Relaxed structures from a DFT study of interstitial F at the Σ3 (111)[1-10] symmetric tilt grain boundary in CsCl-type IrAl

They can include metastable forms and reference structures, such as a clean host or a free molecule. Learned potentials proposed many of the starting structures, and made any amorphous part.

A periodic cell (Al64FIr64), relaxed in r2SCAN with the first 20 atoms held:
129
Lattice="8.4672 0 0 4.2336 7.3328 0 0 0 28.9184" pbc="T T T"
Al 3.175 0.611 0
Al 7.409 0.611 0
Al 5.292 4.277 0
Al 9.526 4.277 0
Ir 3.175 3.055 1.289
Ir 7.409 3.055 1.289
Ir 5.292 6.722 1.289
Ir 9.526 6.722 1.289
Al 1.058 1.833 1.959
Al 5.292 1.833 1.959
Al 3.175 5.5 1.959
Al 7.409 5.5 1.959
Al 1.058 1.833 26.959
Al 5.292 1.833 26.959
Al 3.175 5.5 26.959
Al 7.409 5.5 26.959
Ir 3.175 3.055 27.63
Ir 7.409 3.055 27.63
Ir 5.292 6.722 27.63
Ir 9.526 6.722 27.63
Ir 3.175 0.611 2.96
Ir 7.409 0.61 2.96
Ir 5.292 4.277 2.959
Ir 9.526 4.277 2.96
Al 3.177 3.055 3.776
Al 7.41 3.055 3.776
Al 5.293 6.721 3.776
Al 9.527 6.721 3.775
Ir 1.06 1.832 4.648
Ir 5.294 1.833 4.646
Ir 3.177 5.499 4.649
Ir 7.411 5.499 4.648
Al 3.178 0.611 5.475
Al 7.411 0.611 5.475
Al 5.295 4.277 5.474
Al 9.528 4.277 5.473
Ir 3.178 3.055 6.358
Ir 7.412 3.055 6.358
Ir 5.295 6.72 6.36
Ir 9.53 6.722 6.357
Al 1.062 1.833 7.205
Al 5.296 1.833 7.202
Al 3.18 5.5 7.212
Al 7.412 5.5 7.207
Ir 3.179 0.611 8.058
Ir 7.414 0.612 8.059
Ir 5.296 4.275 8.057
Ir 9.53 4.278 8.055
Al 3.179 3.057 8.942
Al 7.415 3.058 8.943
Al 5.296 6.721 8.945
Al 9.534 6.722 8.937
Ir 1.063 1.832 9.762
Ir 5.299 1.834 9.76
Ir 3.184 5.5 9.772
Ir 7.416 5.502 9.768
Al 3.18 0.617 10.648
Al 5.3 4.281 10.637
Al 9.527 4.281 10.638
Al 7.418 0.605 10.656
Ir 9.538 6.734 11.44
Ir 7.423 3.047 11.46
Ir 3.161 3.066 11.454
Ir 5.304 6.723 11.466
Al 1.087 1.825 12.412
Al 5.33 1.805 12.39
Al 7.386 5.494 12.448
Al 3.188 5.519 12.497
Ir 3.221 0.542 13.149
Ir 5.295 4.263 13.116
Ir 9.455 4.423 13.119
Ir 7.455 0.639 13.167
Al 3.802 2.734 14.457
F 2.031 2.855 14.456
Al 7.308 3.098 14.463
Al 5.34 6.67 14.459
Al 9.589 6.766 14.458
Ir 3.216 0.547 15.769
Ir 7.448 0.643 15.752
Ir 5.286 4.266 15.803
Ir 9.436 4.429 15.797
Al 11.645 5.521 16.421
Al 1.081 1.832 16.503
Al 5.326 1.809 16.529
Al 7.376 5.5 16.473
Ir 3.156 3.068 17.463
Ir 7.417 3.051 17.46
Ir 5.297 6.728 17.452
Ir 9.533 6.74 17.48
Al 3.174 0.621 18.271
Al 7.412 0.61 18.263
Al 5.294 4.285 18.282
Al 9.523 4.285 18.279
Ir 3.179 5.504 19.146
Ir 5.295 1.838 19.16
Ir 9.526 1.836 19.156
Ir 7.412 5.505 19.151
Al 3.175 3.061 19.976
Al 7.411 3.061 19.976
Al 5.293 6.724 19.973
Al 9.53 6.725 19.982
Ir 3.176 0.614 20.861
Ir 7.411 0.615 20.86
Ir 5.293 4.278 20.862
Ir 9.527 4.281 20.863
Al 1.06 1.835 21.714
Al 5.293 1.835 21.717
Al 3.177 5.503 21.707
Al 7.409 5.502 21.712
Ir 3.175 3.057 22.561
Ir 7.41 3.057 22.561
Ir 5.293 6.722 22.559
Ir 9.527 6.724 22.561
Al 3.176 0.613 23.444
Al 7.409 0.612 23.443
Al 5.292 4.279 23.444
Al 9.526 4.279 23.445
Ir 1.058 1.833 24.271
Ir 5.292 1.834 24.273
Ir 3.176 5.501 24.27
Ir 7.409 5.501 24.271
Al 3.175 3.056 25.143
Al 7.409 3.056 25.143
Al 5.292 6.722 25.143
Al 9.526 6.723 25.144
Ir 3.174 0.611 25.959
Ir 7.409 0.611 25.959
Ir 5.292 4.278 25.959
Ir 9.525 4.277 25.959

A periodic cell (Al64FIr64), relaxed in r2SCAN with the first 20 atoms held:
129
Lattice="8.4672 0 0 4.2336 7.3328 0 0 0 28.9184" pbc="T T T"
Al 3.175 0.611 0
Al 7.409 0.611 0
Al 5.292 4.277 0
Al 9.526 4.277 0
Ir 3.175 3.055 1.289
Ir 7.409 3.055 1.289
Ir 5.292 6.722 1.289
Ir 9.526 6.722 1.289
Al 1.058 1.833 1.959
Al 5.292 1.833 1.959
Al 3.175 5.5 1.959
Al 7.409 5.5 1.959
Al 1.058 1.833 26.959
Al 5.292 1.833 26.959
Al 3.175 5.5 26.959
Al 7.409 5.5 26.959
Ir 3.175 3.055 27.63
Ir 7.409 3.055 27.63
Ir 5.292 6.722 27.63
Ir 9.526 6.722 27.63
Ir 3.175 0.612 2.954
Ir 7.41 0.612 2.954
Ir 5.292 4.278 2.953
Ir 9.526 4.277 2.954
Al 3.175 3.056 3.774
Al 7.411 3.055 3.774
Al 5.293 6.723 3.774
Al 9.526 6.722 3.772
Ir 1.06 1.834 4.643
Ir 5.293 1.835 4.636
Ir 3.177 5.5 4.636
Ir 7.409 5.5 4.636
Al 3.176 0.613 5.471
Al 7.411 0.613 5.471
Al 5.294 4.279 5.47
Al 9.527 4.277 5.471
Ir 3.176 3.056 6.346
Ir 7.412 3.056 6.346
Ir 5.294 6.725 6.346
Ir 9.527 6.723 6.337
Al 1.061 1.835 7.222
Al 5.295 1.836 7.197
Al 3.179 5.501 7.197
Al 7.41 5.501 7.197
Ir 3.185 0.609 8.04
Ir 7.405 0.609 8.04
Ir 5.295 4.279 8.043
Ir 9.528 4.287 8.04
Al 3.177 3.057 8.935
Al 7.414 3.056 8.936
Al 5.295 6.726 8.936
Al 9.529 6.724 8.919
Ir 1.063 1.836 9.729
Ir 5.296 1.825 9.737
Ir 7.422 5.508 9.737
Ir 11.637 5.508 9.737
Al 5.296 4.28 10.622
Al 3.15 0.63 10.662
Al 7.442 0.631 10.663
Al 9.529 4.247 10.662
Ir 3.228 3.086 11.426
Ir 7.366 3.085 11.43
Ir 5.295 6.671 11.43
Ir 9.53 6.725 11.395
Al 5.296 1.834 12.417
Al 3.178 5.503 12.417
Al 7.412 5.502 12.414
F 1.077 1.846 12.619
Ir 5.293 4.279 13.118
Ir 3.315 0.533 13.173
Ir 7.281 0.538 13.174
Ir 9.528 4.438 13.173
Al 9.521 1.831 14.303
Al 9.534 6.727 14.337
Al 3.421 3.198 14.51
Al 7.175 3.208 14.502
Al 5.306 6.444 14.501
Ir 3.045 0.691 15.728
Ir 7.542 0.688 15.729
Ir 9.53 4.126 15.728
Ir 5.297 4.28 15.868
Al 5.295 1.803 16.412
Al 7.44 5.518 16.413
Al 11.618 5.518 16.412
Al 1.061 1.835 16.792
Ir 9.529 6.724 17.352
Ir 3.185 3.061 17.491
Ir 7.407 3.061 17.491
Ir 5.296 6.718 17.491
Al 3.188 0.608 18.259
Al 7.402 0.608 18.26
Al 5.295 4.28 18.319
Al 9.529 4.29 18.259
Ir 5.295 1.821 19.141
Ir 7.424 5.509 19.141
Ir 11.633 5.509 19.141
Ir 1.061 1.835 19.237
Al 3.183 3.06 19.993
Al 7.407 3.06 19.993
Al 5.295 6.718 19.993
Al 9.528 6.724 19.954
Ir 3.181 0.61 20.866
Ir 7.407 0.61 20.866
Ir 5.294 4.279 20.87
Ir 9.528 4.284 20.866
Al 5.294 1.827 21.711
Al 7.417 5.504 21.711
Al 11.638 5.505 21.711
Al 1.06 1.835 21.756
Ir 3.18 3.059 22.567
Ir 7.406 3.059 22.567
Ir 5.293 6.718 22.567
Ir 9.527 6.723 22.56
Al 3.178 0.611 23.447
Al 7.407 0.611 23.447
Al 9.527 4.281 23.447
Al 5.293 4.278 23.455
Ir 1.059 1.834 24.282
Ir 5.293 1.834 24.274
Ir 3.176 5.5 24.274
Ir 7.409 5.5 24.274
Al 3.177 3.057 25.147
Al 7.408 3.057 25.147
Al 5.293 6.721 25.147
Al 9.526 6.722 25.143
Ir 3.176 0.611 25.961
Ir 7.408 0.611 25.961
Ir 5.292 4.278 25.964
Ir 9.525 4.278 25.961

A periodic cell (Al64FIr64), relaxed in r2SCAN with the first 20 atoms held:
129
Lattice="8.4672 0 0 4.2336 7.3328 0 0 0 28.9184" pbc="T T T"
Al 3.175 0.611 0
Al 7.409 0.611 0
Al 5.292 4.277 0
Al 9.526 4.277 0
Ir 3.175 3.055 1.289
Ir 7.409 3.055 1.289
Ir 5.292 6.722 1.289
Ir 9.526 6.722 1.289
Al 1.058 1.833 1.959
Al 5.292 1.833 1.959
Al 3.175 5.5 1.959
Al 7.409 5.5 1.959
Al 1.058 1.833 26.959
Al 5.292 1.833 26.959
Al 3.175 5.5 26.959
Al 7.409 5.5 26.959
Ir 3.175 3.055 27.63
Ir 7.409 3.055 27.63
Ir 5.292 6.722 27.63
Ir 9.526 6.722 27.63
Ir 3.175 0.61 2.96
Ir 7.409 0.611 2.96
Ir 5.293 4.277 2.959
Ir 9.526 4.277 2.96
Al 3.177 3.055 3.775
Al 7.41 3.055 3.776
Al 5.293 6.721 3.776
Al 9.527 6.722 3.776
Ir 1.06 1.833 4.648
Ir 5.294 1.833 4.649
Ir 3.177 5.499 4.646
Ir 7.41 5.498 4.648
Al 3.178 0.611 5.473
Al 7.411 0.61 5.474
Al 5.294 4.277 5.475
Al 9.528 4.277 5.475
Ir 3.179 3.055 6.357
Ir 7.412 3.054 6.36
Ir 5.295 6.721 6.358
Ir 9.528 6.722 6.358
Al 1.062 1.833 7.207
Al 5.296 1.834 7.212
Al 3.179 5.499 7.202
Al 7.413 5.499 7.205
Ir 3.179 0.611 8.055
Ir 7.413 0.608 8.057
Ir 5.297 4.278 8.059
Ir 9.529 4.277 8.057
Al 3.183 3.055 8.936
Al 7.413 3.055 8.945
Al 5.298 6.724 8.943
Al 9.529 6.724 8.942
Ir 1.065 1.835 9.768
Ir 5.3 1.834 9.773
Ir 3.182 5.5 9.76
Ir 7.414 5.499 9.762
Al 3.176 0.615 10.638
Al 7.416 0.614 10.637
Al 9.53 4.284 10.648
Al 5.301 4.272 10.656
Ir 3.187 3.068 11.44
Ir 7.42 3.057 11.466
Ir 5.306 6.713 11.46
Ir 9.511 6.732 11.454
Al 9.503 1.827 12.447
Al 3.214 5.471 12.39
Al 7.437 5.492 12.412
Al 5.304 1.853 12.498
Ir 7.411 0.596 13.116
Ir 3.103 0.757 13.12
Ir 9.571 4.207 13.149
Ir 5.337 4.306 13.167
Al 7.457 3.003 14.459
Al 3.24 3.1 14.459
Al 10.153 6.4 14.457
F 8.382 6.517 14.453
Al 5.191 6.768 14.464
Ir 7.403 0.6 15.803
Ir 3.084 0.763 15.796
Ir 9.567 4.213 15.769
Ir 5.332 4.309 15.752
Al 5.294 1.854 16.421
Al 9.493 1.834 16.474
Al 3.21 5.475 16.529
Al 7.432 5.499 16.503
Ir 3.184 3.074 17.481
Ir 7.414 3.062 17.452
Ir 5.3 6.718 17.46
Ir 9.507 6.734 17.463
Al 3.173 0.618 18.278
Al 7.411 0.619 18.281
Al 5.296 4.277 18.263
Al 9.524 4.287 18.271
Ir 5.296 1.837 19.146
Ir 1.062 1.839 19.151
Ir 3.178 5.504 19.16
Ir 7.41 5.502 19.156
Al 3.18 3.059 19.983
Al 7.41 3.058 19.973
Al 5.295 6.727 19.976
Al 9.525 6.727 19.976
Ir 3.176 0.614 20.863
Ir 7.41 0.612 20.862
Ir 5.295 4.281 20.86
Ir 9.526 4.28 20.861
Al 1.059 1.836 21.712
Al 5.294 1.836 21.707
Al 3.176 5.502 21.717
Al 7.41 5.502 21.714
Ir 3.177 3.057 22.561
Ir 7.41 3.056 22.559
Ir 5.293 6.723 22.561
Ir 9.526 6.724 22.561
Al 3.176 0.613 23.445
Al 7.409 0.612 23.444
Al 5.293 4.279 23.444
Al 9.526 4.279 23.444
Ir 1.059 1.834 24.271
Ir 5.292 1.834 24.27
Ir 3.176 5.5 24.273
Ir 7.409 5.5 24.271
Al 3.176 3.056 25.144
Al 7.409 3.056 25.143
Al 5.292 6.722 25.143
Al 9.526 6.723 25.143
Ir 3.175 0.611 25.959
Ir 7.409 0.611 25.959
Ir 5.292 4.278 25.959
Ir 9.525 4.278 25.959

A slab (Al64FIr64), relaxed in r2SCAN with the first 20 atoms held:
129
Lattice="8.4672 0 0 4.2336 7.3328 0 0 0 40.12" pbc="T T F"
Al 5.289 1.839 17.598
Al 9.523 1.839 17.598
Al 7.406 5.506 17.598
Al 11.639 5.506 17.598
Ir 3.172 3.061 18.259
Ir 7.406 3.061 18.259
Ir 5.289 6.728 18.259
Ir 9.523 6.728 18.259
Al 3.172 0.617 19.563
Al 7.406 0.617 19.563
Al 5.289 4.283 19.563
Al 9.523 4.283 19.563
Ir 3.172 3.061 20.841
Ir 7.406 3.061 20.841
Ir 5.289 6.728 20.841
Ir 9.523 6.728 20.841
Al 5.289 1.839 21.519
Al 9.523 1.839 21.519
Al 7.406 5.506 21.519
Al 11.639 5.506 21.519
Ir 3.172 0.62 6.493
Ir 7.406 0.62 6.493
Ir 5.289 4.286 6.493
Ir 9.523 4.286 6.493
Al 5.289 1.841 7.069
Al 9.523 1.841 7.069
Al 7.406 5.507 7.069
Al 11.639 5.507 7.069
Ir 3.172 3.063 8.054
Ir 7.406 3.063 8.054
Ir 5.289 6.729 8.054
Ir 9.523 6.729 8.054
Al 3.172 0.618 8.881
Al 7.406 0.618 8.881
Al 5.289 4.284 8.881
Al 9.523 4.284 8.881
Ir 5.289 1.84 9.761
Ir 9.523 1.84 9.761
Ir 7.406 5.507 9.761
Ir 11.639 5.507 9.761
Al 3.172 3.062 10.567
Al 7.406 3.062 10.567
Al 5.289 6.728 10.567
Al 9.523 6.728 10.567
Ir 3.172 0.618 11.479
Ir 7.406 0.618 11.479
Ir 5.289 4.284 11.479
Ir 9.523 4.284 11.479
Al 5.289 1.839 12.321
Al 9.523 1.839 12.321
Al 7.406 5.506 12.321
Al 11.639 5.506 12.321
Ir 3.172 3.062 13.175
Ir 7.406 3.062 13.175
Ir 5.289 6.728 13.175
Ir 9.523 6.728 13.175
Al 3.172 0.617 14.06
Al 7.406 0.617 14.061
Al 5.289 4.284 14.061
Al 9.523 4.284 14.061
Ir 5.289 1.84 14.89
Ir 9.523 1.84 14.89
Ir 7.406 5.506 14.89
Ir 11.639 5.506 14.89
Al 3.172 3.062 15.764
Al 7.406 3.062 15.764
Al 5.289 6.728 15.764
Al 9.523 6.728 15.764
Ir 3.172 0.618 16.581
Ir 7.406 0.618 16.581
Ir 5.289 4.284 16.582
Ir 9.523 4.284 16.581
Ir 3.172 0.617 22.522
Ir 7.405 0.617 22.522
Ir 5.289 4.284 22.521
Ir 9.522 4.284 22.521
Al 3.172 3.06 23.338
Al 7.405 3.06 23.338
Al 5.289 6.726 23.338
Al 9.522 6.727 23.34
Ir 5.289 1.838 24.214
Ir 9.522 1.839 24.213
Ir 7.405 5.505 24.214
Ir 11.639 5.505 24.214
Al 3.172 0.615 25.047
Al 7.404 0.615 25.047
Al 5.288 4.282 25.047
Al 9.522 4.283 25.047
Ir 3.172 3.06 25.923
Ir 7.405 3.06 25.923
Ir 5.288 6.726 25.923
Ir 9.522 6.726 25.928
Al 5.288 1.836 26.793
Al 9.522 1.837 26.793
Al 7.406 5.504 26.793
Al 11.637 5.504 26.793
Ir 3.172 0.614 27.63
Ir 7.403 0.614 27.631
Ir 5.288 4.281 27.631
Ir 9.522 4.283 27.63
Al 3.17 3.059 28.505
Al 7.405 3.059 28.505
Al 5.288 6.726 28.505
Al 9.521 6.725 28.535
Ir 5.288 1.835 29.349
Ir 9.521 1.836 29.349
Ir 7.405 5.503 29.349
Ir 11.637 5.503 29.349
Al 3.172 0.614 30.249
Al 7.403 0.614 30.249
Al 9.521 4.284 30.249
Al 5.288 4.281 30.26
Ir 3.18 3.064 31.006
Ir 7.395 3.064 31.006
Ir 5.288 6.714 31.006
Ir 9.521 6.726 31.053
Al 9.521 1.839 32.139
Al 5.287 1.83 32.171
Al 7.411 5.509 32.171
Al 11.632 5.509 32.17
Ir 3.162 0.622 32.713
Ir 7.413 0.622 32.713
Ir 9.521 4.275 32.713
Ir 5.288 4.283 32.75
Al 3.164 3.056 33.61
Al 7.411 3.056 33.61
Al 5.287 6.73 33.61
Al 9.522 6.718 33.821
F 9.521 6.734 35.48

A slab (Al64FIr64), relaxed in r2SCAN with the first 20 atoms held:
129
Lattice="8.4672 0 0 4.2336 7.3328 0 0 0 40.12" pbc="T T F"
Al 5.289 1.839 17.598
Al 9.523 1.839 17.598
Al 7.406 5.506 17.598
Al 11.639 5.506 17.598
Ir 3.172 3.061 18.259
Ir 7.406 3.061 18.259
Ir 5.289 6.728 18.259
Ir 9.523 6.728 18.259
Al 3.172 0.617 19.563
Al 7.406 0.617 19.563
Al 5.289 4.283 19.563
Al 9.523 4.283 19.563
Ir 3.172 3.061 20.841
Ir 7.406 3.061 20.841
Ir 5.289 6.728 20.841
Ir 9.523 6.728 20.841
Al 5.289 1.839 21.519
Al 9.523 1.839 21.519
Al 7.406 5.506 21.519
Al 11.639 5.506 21.519
F 7.407 6.212 5.264
Ir 7.406 0.61 6.495
Ir 3.172 0.74 6.495
Ir 5.205 4.221 6.491
Ir 9.607 4.222 6.491
Al 7.406 5.487 6.901
Al 5.311 1.826 7.105
Al 9.501 1.826 7.105
Al 11.64 5.517 7.093
Ir 7.406 3.087 8.039
Ir 5.312 6.713 8.048
Ir 9.5 6.713 8.048
Ir 3.173 3.029 8.091
Al 3.173 0.603 8.886
Al 7.406 0.619 8.877
Al 5.286 4.28 8.88
Al 9.526 4.28 8.88
Ir 5.294 1.832 9.771
Ir 9.518 1.832 9.771
Ir 7.406 5.502 9.752
Ir 11.64 5.506 9.765
Al 3.173 3.062 10.579
Al 7.406 3.062 10.562
Al 5.291 6.722 10.567
Al 9.521 6.722 10.567
Ir 3.173 0.615 11.482
Ir 7.406 0.616 11.479
Ir 5.29 4.28 11.48
Ir 9.522 4.28 11.48
Al 5.292 1.837 12.326
Al 9.521 1.837 12.326
Al 7.406 5.503 12.311
Al 11.64 5.506 12.322
Ir 3.173 3.06 13.179
Ir 7.406 3.063 13.177
Ir 5.29 6.726 13.176
Ir 9.522 6.726 13.176
Al 3.173 0.616 14.063
Al 7.406 0.617 14.059
Al 5.29 4.283 14.062
Al 9.522 4.283 14.062
Ir 5.29 1.839 14.893
Ir 9.523 1.839 14.893
Ir 7.406 5.507 14.89
Ir 11.64 5.506 14.892
Al 3.173 3.062 15.765
Al 7.406 3.062 15.763
Al 5.29 6.728 15.764
Al 9.523 6.728 15.763
Ir 3.172 0.619 16.583
Ir 7.406 0.618 16.582
Ir 5.289 4.285 16.583
Ir 9.523 4.285 16.583
Ir 3.172 0.617 22.521
Ir 7.406 0.617 22.522
Ir 5.289 4.283 22.521
Ir 9.523 4.283 22.521
Al 3.172 3.06 23.339
Al 7.406 3.06 23.339
Al 5.289 6.726 23.339
Al 9.523 6.726 23.339
Ir 5.289 1.838 24.214
Ir 9.523 1.838 24.214
Ir 7.406 5.504 24.214
Ir 11.639 5.504 24.214
Al 3.172 0.615 25.048
Al 7.406 0.615 25.048
Al 5.289 4.281 25.048
Al 9.523 4.281 25.048
Ir 3.172 3.058 25.925
Ir 7.406 3.058 25.925
Ir 5.289 6.725 25.925
Ir 9.523 6.725 25.925
Al 5.289 1.835 26.792
Al 9.523 1.835 26.792
Al 7.406 5.502 26.792
Al 11.64 5.502 26.792
Ir 3.172 0.612 27.633
Ir 7.406 0.612 27.632
Ir 5.289 4.279 27.632
Ir 9.523 4.279 27.632
Al 3.172 3.056 28.51
Al 7.406 3.056 28.51
Al 5.289 6.723 28.51
Al 9.523 6.723 28.51
Ir 5.289 1.833 29.347
Ir 9.523 1.833 29.347
Ir 7.406 5.499 29.347
Ir 11.64 5.499 29.347
Al 3.172 0.612 30.261
Al 7.406 0.612 30.261
Al 5.289 4.278 30.261
Al 9.523 4.278 30.261
Ir 3.172 3.055 31.019
Ir 7.406 3.055 31.019
Ir 5.289 6.721 31.019
Ir 9.523 6.721 31.019
Al 5.289 1.835 32.158
Al 9.523 1.834 32.159
Al 7.406 5.501 32.159
Al 11.64 5.501 32.159
Ir 3.173 0.612 32.749
Ir 7.406 0.613 32.749
Ir 5.289 4.279 32.749
Ir 9.523 4.279 32.749
Al 3.172 3.053 33.624
Al 7.406 3.054 33.624
Al 5.289 6.72 33.624
Al 9.523 6.72 33.624
